Relaxed structures from a DFT study of one Re atom on free-standing monolayer 1H-MoS2 with a vacancy of one Mo and all its six S neighbours

They can include metastable forms and reference structures, such as a clean host or a free molecule. Learned potentials proposed many of the starting structures, and made any amorphous part.

A slab (Mo26ReS48, net moment 3 μB), relaxed in r2SCAN+rVV10:
75
Lattice="14.2758 8.2421 0 -14.2758 8.2421 0 0 0 17" pbc="T T F"
S -1.554 4.38 6.839
S 1.527 4.38 6.839
S -4.748 4.508 6.821
S 4.721 4.508 6.82
S -0.013 7.245 6.832
S -9.631 7.334 6.806
S -6.359 7.305 6.819
S -3.166 7.26 6.825
S 3.139 7.26 6.825
S 6.332 7.305 6.819
S 9.605 7.334 6.806
S -11.297 9.936 6.802
S 11.269 9.937 6.802
S -7.971 10.054 6.817
S -4.733 10.079 6.829
S -1.57 10.059 6.8
S 1.544 10.059 6.8
S 4.706 10.079 6.829
S 7.944 10.054 6.818
S -6.342 12.816 6.818
S 6.315 12.815 6.819
S -3.098 12.929 6.807
S 3.071 12.93 6.808
S -0.013 13.053 6.988
Mo -11.288 8.132 8.337
Mo 11.262 8.133 8.337
Mo -0.013 11 8.315
Mo -1.435 2.521 8.363
Mo 1.408 2.52 8.363
Mo -3.16 5.397 8.37
Mo -0.013 5.372 8.376
Mo 3.133 5.397 8.37
Mo -6.35 5.459 8.369
Mo 6.323 5.46 8.369
Mo -7.975 8.226 8.357
Mo -4.753 8.215 8.37
Mo -1.59 8.201 8.376
Mo 1.563 8.201 8.376
Mo 4.726 8.215 8.37
Mo 7.948 8.226 8.358
Mo -9.597 10.913 8.359
Mo 9.571 10.913 8.36
Mo -6.355 10.979 8.364
Mo -3.115 11.033 8.357
Mo 3.088 11.033 8.358
Mo 6.329 10.979 8.365
Mo -4.729 13.752 8.367
Mo 4.702 13.751 8.367
Mo -1.657 14.056 8.405
Mo 1.631 14.057 8.406
Re -0.014 16.042 8.758
S -1.559 4.366 9.9
S 1.532 4.366 9.9
S -4.746 4.499 9.916
S 4.72 4.499 9.915
S -0.014 7.244 9.919
S -9.65 7.344 9.898
S -6.368 7.308 9.914
S -3.172 7.259 9.92
S 3.145 7.259 9.92
S 6.341 7.308 9.914
S 9.624 7.344 9.898
S -11.319 9.9 9.916
S 11.293 9.9 9.917
S -7.975 10.049 9.908
S 7.948 10.049 9.909
S -4.728 10.083 9.903
S -1.558 10.099 9.894
S 1.53 10.099 9.895
S 4.701 10.083 9.903
S -6.34 12.814 9.914
S 6.313 12.814 9.915
S -3.084 12.927 9.928
S 3.057 12.927 9.929
S -0.014 14.32 10.2

A slab (Mo26ReS48, net moment 3 μB), relaxed in r2SCAN+rVV10:
75
Lattice="14.2758 8.2421 0 -14.2758 8.2421 0 0 0 17" pbc="T T F"
S 2.97 1.733 6.801
S -1.53 4.438 6.807
S 1.549 4.477 6.805
S -4.779 4.551 6.8
S 4.736 4.555 6.818
S 7.942 4.585 6.819
S -6.405 7.332 6.826
S -3.181 7.28 6.83
S -0.006 7.304 6.818
S 3.161 7.326 6.819
S 6.376 7.347 6.83
S 9.662 7.338 6.807
S -9.706 7.375 6.839
S -7.998 10.077 6.821
S -4.77 10.074 6.82
S -1.583 10.096 6.818
S 1.544 10.119 6.821
S 4.718 10.113 6.825
S 7.94 10.095 6.8
S -3.108 12.894 6.806
S 3.03 12.949 6.839
S 6.282 12.851 6.833
S -0.022 13.034 6.802
S 11.311 9.948 6.99
Mo 1.411 2.642 8.336
Mo 9.533 10.974 8.316
Mo -1.587 13.929 8.337
Mo -1.272 2.628 8.405
Mo 4.665 2.717 8.359
Mo -3.163 5.401 8.358
Mo -0.002 5.439 8.366
Mo -6.379 5.497 8.377
Mo 3.15 5.465 8.357
Mo 6.344 5.491 8.365
Mo 11.359 8.021 8.405
Mo -11.376 8.201 8.362
Mo -4.785 8.229 8.371
Mo -1.59 8.234 8.365
Mo -8.021 8.258 8.37
Mo 1.567 8.256 8.369
Mo 4.751 8.261 8.371
Mo 8.012 8.271 8.358
Mo -6.372 10.989 8.37
Mo -3.164 11.013 8.358
Mo 3.108 11.049 8.371
Mo 6.32 11.007 8.377
Mo -0.026 11.075 8.36
Mo -4.717 13.756 8.367
Mo 4.659 13.787 8.376
Mo 1.479 13.982 8.363
Re 13.897 8.45 8.757
S 2.925 1.731 9.916
S -1.538 4.427 9.928
S -4.751 4.519 9.895
S 1.548 4.454 9.897
S 4.728 4.553 9.908
S 7.942 4.588 9.915
S -6.404 7.337 9.921
S -3.18 7.273 9.904
S -0.008 7.302 9.915
S 3.159 7.315 9.914
S 6.382 7.349 9.904
S -9.716 7.387 9.9
S 9.668 7.351 9.928
S -8.006 10.081 9.916
S -4.762 10.081 9.915
S -1.585 10.102 9.909
S 1.537 10.124 9.916
S 4.714 10.109 9.921
S 7.981 10.087 9.895
S -3.089 12.906 9.898
S 6.28 12.852 9.92
S 3.015 12.952 9.9
S -0.042 13.072 9.918
S 12.41 9.314 10.2

A slab (Mo26ReS48, net moment 1 μB), relaxed in r2SCAN+rVV10:
75
Lattice="14.2758 8.2421 0 -14.2758 8.2421 0 0 0 17" pbc="T T F"
S -4.803 4.557 6.889
S -6.437 7.341 6.939
S -3.213 7.323 6.947
S 6.337 7.327 6.944
S 9.666 7.335 6.882
S 11.23 9.962 6.941
S -4.797 10.1 6.949
S 4.69 10.082 6.938
S 7.916 10.081 6.882
S 6.252 12.84 6.932
S -3.128 12.907 6.931
S 3.022 12.914 6.94
S -0.045 13.012 6.918
S 2.896 1.708 6.991
S -1.564 4.476 6.971
S 1.474 4.451 7.035
S 4.677 4.543 6.976
S 7.921 4.601 6.954
S -0.043 7.276 6.998
S 3.112 7.292 6.98
S -9.744 7.369 6.965
S -8.027 10.078 6.959
S -1.613 10.097 6.955
S 1.516 10.087 6.96
Mo 11.339 8.095 8.368
Mo 7.999 8.272 8.443
Mo 9.535 10.956 8.395
Mo -1.588 13.946 8.448
Mo -1.65 2.69 8.526
Mo 4.638 2.696 8.516
Mo -3.214 5.446 8.47
Mo 3.101 5.447 8.541
Mo -6.406 5.486 8.47
Mo 6.317 5.493 8.501
Mo 9.564 5.545 8.488
Mo -11.397 8.143 8.522
Mo -8.05 8.248 8.498
Mo -4.821 8.247 8.49
Mo -1.632 8.247 8.514
Mo 1.533 8.243 8.528
Mo 4.729 8.244 8.499
Mo -6.395 11.004 8.5
Mo -3.185 11.033 8.495
Mo 3.093 11.026 8.491
Mo 6.306 10.993 8.466
Mo -0.047 11.064 8.496
Mo 4.631 13.769 8.488
Mo 1.474 13.942 8.472
Re -0.027 16.278 8.539
Mo 1.411 2.615 8.597
Mo -0.064 5.434 8.576
S -0.232 1.49 10.007
S -4.786 4.502 9.992
S 7.937 4.619 10.041
S -9.718 7.338 10.047
S -6.427 7.317 10.032
S -3.238 7.299 10.035
S 6.385 7.357 10.019
S 9.756 7.476 9.977
S -8.01 10.073 10.049
S -4.792 10.096 10.043
S 4.716 10.098 10.035
S 7.984 10.082 9.985
S 6.267 12.83 10.017
S -3.105 12.946 10.03
S 3.01 12.924 10.027
S -0.056 13.047 10.041
S -1.712 4.463 10.085
S 1.513 4.486 10.118
S 4.712 4.547 10.061
S -0.06 7.323 10.088
S 3.141 7.32 10.069
S -11.269 9.945 10.085
S -1.617 10.118 10.05
S 1.524 10.121 10.054

A slab (Mo26ReS48, net moment 3 μB), relaxed in r2SCAN+rVV10:
75
Lattice="14.2758 8.2421 0 -14.2758 8.2421 0 0 0 17" pbc="T T F"
S 11.101 10.027 6.842
S -0.026 14.402 6.822
S -4.813 4.556 6.929
S 9.537 7.301 6.888
S 7.866 10.072 6.93
S -1.576 4.468 6.966
S 4.686 4.518 7.041
S 7.917 4.584 7.03
S -9.616 7.32 7.026
S -6.389 7.338 7.007
S -3.193 7.319 7.005
S 3.099 7.279 7.043
S 6.277 7.311 6.999
S -7.984 10.068 7.043
S -4.755 10.104 7.047
S 4.644 10.088 7.025
S 6.288 12.816 6.986
S -3.088 12.895 7.044
S 3.03 12.929 7.032
S 1.509 4.424 7.079
S -0.039 7.252 7.061
S -11.306 9.901 7.076
S -1.579 10.117 7.079
S 1.487 10.1 7.077
Re 13.534 7.913 8.123
Mo 11.086 8.243 8.36
Mo 9.509 10.936 8.427
Mo -1.73 2.664 8.48
Mo -3.206 5.422 8.504
Mo -6.378 5.472 8.531
Mo 7.923 8.254 8.496
Mo 6.298 10.985 8.534
Mo 1.726 14.141 8.549
Mo -0.063 5.375 8.601
Mo 3.104 5.429 8.593
Mo 6.303 5.485 8.566
Mo 9.541 5.544 8.556
Mo -11.186 8.023 8.628
Mo -7.968 8.237 8.586
Mo -4.784 8.229 8.566
Mo -1.622 8.217 8.587
Mo 1.532 8.211 8.603
Mo 4.699 8.234 8.57
Mo -9.599 10.919 8.594
Mo -6.373 11 8.588
Mo -3.155 11.028 8.614
Mo 3.066 11.02 8.603
Mo 4.722 13.729 8.564
Mo -1.669 13.941 8.607
Mo 1.48 2.609 8.655
Mo -0.03 11.014 8.668
S -0.237 1.306 9.71
S -4.764 4.467 10.033
S 9.635 7.473 10.049
S 7.969 10.062 10.037
S 0.034 13.068 9.994
S -1.715 4.381 10.093
S 4.715 4.53 10.128
S 7.926 4.622 10.116
S -6.368 7.294 10.115
S -3.212 7.251 10.1
S -0.057 7.25 10.142
S 3.129 7.287 10.141
S 6.342 7.345 10.089
S -7.975 10.066 10.137
S -4.773 10.075 10.131
S 4.708 10.091 10.114
S 6.325 12.798 10.101
S 3.079 12.944 10.138
S 1.521 4.442 10.159
S -9.573 7.275 10.169
S -11.218 9.901 10.155
S -1.592 10.066 10.173
S 1.536 10.066 10.178
S -3.17 12.921 10.175

A slab (Mo26ReS48, net moment 3 μB), relaxed in r2SCAN+rVV10:
75
Lattice="14.2758 8.2421 0 -14.2758 8.2421 0 0 0 17" pbc="T T F"
S 2.939 1.697 6.948
S 11.319 9.94 6.949
S -0.009 13.077 6.949
S -1.544 4.414 6.961
S 1.527 4.414 6.96
S -4.739 4.531 6.955
S 4.721 4.531 6.955
S 7.951 4.591 6.957
S -6.382 7.324 6.956
S -3.168 7.296 6.956
S -0.009 7.289 6.958
S 3.151 7.296 6.956
S 6.365 7.324 6.956
S -9.69 7.358 6.96
S 9.672 7.358 6.96
S -7.992 10.067 6.955
S -4.751 10.093 6.956
S -1.571 10.116 6.955
S 1.554 10.116 6.955
S 4.734 10.093 6.956
S 7.974 10.067 6.955
S 6.307 12.833 6.958
S -3.067 12.941 6.961
S 3.05 12.941 6.961
Mo -1.392 2.563 8.501
Mo 1.375 2.563 8.5
Mo 4.66 2.691 8.5
Mo -3.152 5.428 8.501
Mo -0.009 5.407 8.501
Mo 3.135 5.428 8.501
Mo -6.352 5.479 8.501
Mo 6.335 5.478 8.5
Mo 9.581 5.532 8.5
Mo -11.368 8.152 8.5
Mo -8.008 8.244 8.501
Mo -4.767 8.238 8.5
Mo -1.585 8.245 8.5
Mo 1.567 8.245 8.501
Mo 4.75 8.238 8.5
Mo 7.99 8.244 8.501
Mo 11.351 8.152 8.5
Re 14.268 8.239 8.498
Mo 9.597 10.934 8.5
Mo -6.365 10.991 8.5
Mo -3.142 11.041 8.501
Mo 3.124 11.041 8.501
Mo 6.347 10.991 8.5
Mo -0.009 11.088 8.5
Mo 4.678 13.775 8.501
Mo -1.541 13.998 8.5
Mo 1.524 13.998 8.501
S -1.544 4.414 10.041
S 1.527 4.414 10.041
S -4.739 4.531 10.046
S 4.721 4.531 10.046
S 7.951 4.591 10.043
S -6.382 7.324 10.045
S -3.168 7.296 10.045
S -0.009 7.289 10.043
S 3.151 7.296 10.045
S 6.365 7.324 10.045
S -9.69 7.358 10.041
S 9.672 7.358 10.041
S -7.992 10.067 10.046
S -4.751 10.093 10.045
S -1.571 10.116 10.046
S 1.554 10.116 10.046
S 4.734 10.093 10.045
S 7.974 10.067 10.046
S 6.308 12.833 10.043
S -3.068 12.941 10.04
S 3.05 12.941 10.041
S 2.939 1.698 10.052
S 11.319 9.94 10.052
S -0.009 13.076 10.052

A slab (Mo26ReS48, net moment 3 μB), relaxed in r2SCAN+rVV10:
75
Lattice="14.2758 8.2421 0 -14.2758 8.2421 0 0 0 17" pbc="T T F"
S -0.015 13.969 6.789
S -1.612 4.52 6.921
S -4.845 4.577 6.936
S 11.078 9.962 6.924
S 1.519 4.457 7.039
S 4.704 4.541 7.041
S 7.913 4.6 7.04
S -3.227 7.348 6.983
S -0.04 7.273 7.028
S 3.122 7.301 7.031
S 6.313 7.332 7.021
S 9.583 7.326 6.965
S -6.428 7.352 7.02
S -7.988 10.08 7.05
S -4.775 10.118 7.04
S -1.597 10.124 7.045
S 4.665 10.094 7.043
S 7.857 10.092 6.961
S 6.252 12.845 7.032
S -3.145 12.903 7.024
S -9.687 7.351 7.075
S -11.262 9.939 7.055
S 1.512 10.111 7.059
S 3.06 12.897 7.056
Re -0.014 15.75 8.287
Mo -1.772 2.725 8.427
Mo 11.204 8.153 8.426
Mo 9.501 10.979 8.444
Mo -3.225 5.463 8.484
Mo 7.946 8.277 8.53
Mo 1.52 2.628 8.603
Mo 4.682 2.704 8.6
Mo -0.072 5.399 8.564
Mo -6.399 5.497 8.552
Mo 3.104 5.453 8.577
Mo 6.311 5.5 8.582
Mo 9.529 5.535 8.583
Mo -11.292 8.147 8.625
Mo -1.633 8.229 8.555
Mo 1.533 8.222 8.579
Mo 4.713 8.24 8.58
Mo -8.006 8.25 8.602
Mo -4.806 8.251 8.562
Mo -6.38 11.013 8.595
Mo -3.165 11.035 8.598
Mo -0.044 11.008 8.629
Mo 3.079 11.02 8.615
Mo 6.292 11.002 8.567
Mo 4.673 13.755 8.615
Mo -1.672 13.916 8.575
Mo 1.599 13.903 8.621
S -0.234 1.292 9.44
S -4.763 4.509 10.047
S -1.726 4.412 10.061
S 1.51 4.464 10.126
S 4.704 4.56 10.129
S 7.916 4.622 10.139
S -6.389 7.321 10.124
S -3.22 7.278 10.084
S -0.068 7.26 10.11
S 3.121 7.298 10.132
S 6.356 7.358 10.109
S 9.686 7.475 10.053
S -7.981 10.081 10.147
S -4.775 10.089 10.129
S -1.607 10.062 10.145
S 4.71 10.081 10.134
S 7.978 10.093 10.066
S 6.308 12.827 10.131
S -0.054 12.954 10.058
S -9.649 7.345 10.159
S -11.226 9.961 10.16
S 1.507 10.06 10.159
S -3.167 12.913 10.176
S 3.094 12.877 10.211

A slab (Mo26ReS48, net moment 3 μB), relaxed in r2SCAN+rVV10:
75
Lattice="14.2758 8.2421 0 -14.2758 8.2421 0 0 0 17" pbc="T T F"
S -4.816 4.518 6.875
S -9.676 7.327 6.885
S -6.415 7.316 6.915
S 6.301 7.292 6.938
S 9.615 7.281 6.859
S 11.172 9.948 6.912
S 7.886 10.044 6.87
S -8.008 10.065 6.944
S 2.959 12.765 6.921
S 6.248 12.785 6.889
S 2.967 1.783 6.956
S -1.587 4.444 6.965
S 1.457 4.448 7.023
S 4.677 4.535 6.968
S -0.064 7.247 7.021
S -3.211 7.299 6.955
S 3.079 7.268 6.991
S 4.645 10.034 6.951
S -4.758 10.091 6.978
S -1.599 10.1 7.025
S 1.459 10.076 7.025
S -6.338 12.813 6.957
S -2.994 12.887 7.001
S 1.153 15.542 7.039
Mo -6.42 5.452 8.439
Mo 11.202 8.112 8.379
Mo -11.3 8.164 8.425
Mo 7.952 8.236 8.436
Mo 9.5 10.917 8.39
Mo 4.627 13.716 8.421
Mo -1.684 2.665 8.52
Mo 4.651 2.686 8.501
Mo -3.236 5.412 8.468
Mo 3.088 5.42 8.541
Mo 6.312 5.464 8.498
Mo 9.561 5.521 8.5
Re 13.811 7.975 8.501
Mo -8.039 8.208 8.46
Mo -4.822 8.216 8.493
Mo -1.648 8.204 8.549
Mo 4.703 8.202 8.508
Mo -6.388 10.978 8.503
Mo 3.069 10.977 8.533
Mo 6.28 10.957 8.452
Mo 1.466 13.694 8.482
Mo 1.419 2.617 8.577
Mo -0.085 5.392 8.581
Mo 1.511 8.199 8.562
Mo -3.168 11.012 8.564
Mo -0.072 11.012 8.611
Mo -1.65 13.888 8.621
S -0.24 1.471 9.964
S -4.821 4.468 9.976
S 7.926 4.59 10.043
S -3.264 7.249 10.05
S -9.695 7.282 9.978
S -6.443 7.276 10.01
S 6.36 7.319 10.022
S 9.663 7.449 10
S -11.249 9.921 10.046
S -8.01 10.027 10.033
S 4.715 10.054 10.046
S 7.946 10.05 9.975
S 6.244 12.807 9.98
S 3.055 12.889 10.037
S -1.742 4.423 10.081
S 1.507 4.442 10.117
S 4.712 4.518 10.057
S -0.08 7.262 10.112
S 3.128 7.271 10.087
S -4.81 10.054 10.063
S -1.635 10.051 10.131
S 1.505 10.056 10.126
S -3.163 12.93 10.141
S -0.076 12.945 10.089

A slab (Mo26ReS48, net moment 5 μB), relaxed in r2SCAN+rVV10:
75
Lattice="14.2758 8.2421 0 -14.2758 8.2421 0 0 0 17" pbc="T T F"
S -1.177 0.679 6.836
S 2.935 1.804 6.926
S -4.833 4.576 6.934
S 1.507 4.591 6.914
S 3.119 7.383 6.948
S -8.04 10.123 6.948
S -4.835 10.091 6.948
S 1.489 10.144 6.948
S 7.895 10.139 6.934
S -3.223 12.883 6.914
S -0.096 13.04 6.926
S -1.61 4.302 6.983
S 4.697 4.614 6.956
S 7.904 4.648 6.953
S -8.059 4.653 6.956
S -3.238 7.279 6.964
S -0.073 7.315 6.953
S -9.753 7.416 6.955
S -6.466 7.367 6.951
S 6.353 7.406 6.964
S 9.744 7.485 6.983
S -1.647 10.109 6.956
S 4.663 10.158 6.95
S 2.977 12.981 6.955
Mo -0.947 2.501 8.499
Mo -4.869 2.811 8.499
Mo 1.407 2.837 8.499
Mo 4.64 2.769 8.499
Mo -3.244 5.399 8.499
Mo -0.069 5.45 8.499
Mo -6.443 5.535 8.499
Mo 3.12 5.543 8.499
Mo -9.682 5.589 8.499
Mo 6.31 5.55 8.499
Mo 9.521 5.576 8.499
Mo 11.636 7.811 8.499
Re -14.041 8.107 8.5
Mo -4.846 8.245 8.499
Mo -1.652 8.244 8.499
Mo -11.393 8.265 8.499
Mo -8.073 8.298 8.499
Mo 1.511 8.286 8.499
Mo 4.712 8.316 8.499
Mo 7.977 8.351 8.499
Mo -6.42 11.032 8.499
Mo -3.241 11.01 8.499
Mo -0.078 11.081 8.499
Mo 3.053 11.084 8.499
Mo 6.261 11.054 8.499
Mo -1.754 13.847 8.499
Mo 1.421 13.976 8.499
S -1.61 4.303 10.015
S 4.697 4.614 10.043
S 7.904 4.648 10.045
S -8.059 4.653 10.043
S -3.237 7.279 10.034
S -0.073 7.315 10.045
S -9.754 7.416 10.043
S -6.466 7.367 10.048
S 6.352 7.406 10.034
S 9.744 7.485 10.015
S -1.647 10.109 10.042
S 1.489 10.144 10.05
S 4.663 10.158 10.048
S 2.976 12.981 10.043
S 2.934 1.804 10.071
S -4.833 4.577 10.065
S 1.507 4.591 10.084
S 3.119 7.383 10.05
S -8.041 10.123 10.05
S -4.835 10.091 10.051
S 7.895 10.139 10.065
S -3.222 12.883 10.084
S -0.096 13.041 10.071
S -1.178 0.68 10.164

A slab (Mo26S48), relaxed in r2SCAN+rVV10:
74
Lattice="14.2758 8.2421 0 -14.2758 8.2421 0 0 0 17" pbc="T T F"
S -1.617 4.537 6.895
S -4.823 4.594 6.912
S 9.648 7.357 6.942
S 11.137 9.997 6.943
S 7.905 10.1 6.925
S 2.906 1.7 7.037
S 1.469 4.433 7.016
S 4.669 4.553 7.011
S 7.898 4.617 7
S -9.647 7.345 6.98
S -0.046 7.307 6.999
S 3.107 7.3 7.007
S 6.333 7.34 6.987
S -6.42 7.366 6.978
S -3.22 7.371 6.963
S -8.039 10.104 7.009
S -4.804 10.135 6.992
S -1.607 10.15 6.991
S 1.508 10.123 7
S 4.697 10.083 6.982
S 6.283 12.838 6.97
S -3.17 12.937 6.965
S 3.088 12.888 6.966
S -0.039 13.108 7.003
Mo -4.753 2.768 8.422
Mo -1.631 2.756 8.421
Mo -0.085 5.428 8.541
Mo -6.392 5.509 8.513
Mo -3.229 5.482 8.473
Mo 6.297 5.508 8.546
Mo 9.521 5.558 8.542
Mo -11.233 8.098 8.546
Mo 4.722 8.247 8.538
Mo 11.258 8.152 8.467
Mo -8.02 8.259 8.541
Mo -4.813 8.277 8.526
Mo -1.63 8.272 8.53
Mo 1.524 8.254 8.548
Mo 7.985 8.291 8.495
Mo -6.407 11.027 8.549
Mo 3.112 11.028 8.536
Mo 6.313 11 8.516
Mo -3.196 11.066 8.537
Mo -0.049 11.11 8.535
Mo 4.691 13.755 8.533
Mo 1.64 13.904 8.516
Mo -1.725 13.964 8.502
Mo 1.314 2.633 8.566
Mo 4.617 2.722 8.558
Mo 3.074 5.444 8.558
S -0.46 0.77 8.76
S -1.717 4.416 10.043
S -4.77 4.54 10.029
S 9.7 7.478 10.041
S 7.995 10.11 10.029
S -0.059 13.131 10.048
S 2.93 1.698 10.078
S 1.456 4.443 10.096
S 4.678 4.56 10.099
S 7.902 4.629 10.098
S -9.641 7.333 10.105
S -6.404 7.343 10.077
S -3.223 7.32 10.056
S -0.069 7.304 10.088
S 3.115 7.314 10.091
S 6.367 7.371 10.067
S -8.03 10.095 10.09
S -4.793 10.12 10.085
S -1.611 10.146 10.077
S 1.509 10.134 10.081
S 4.716 10.094 10.08
S 6.304 12.828 10.074
S 3.074 12.899 10.095
S -3.151 12.951 10.091
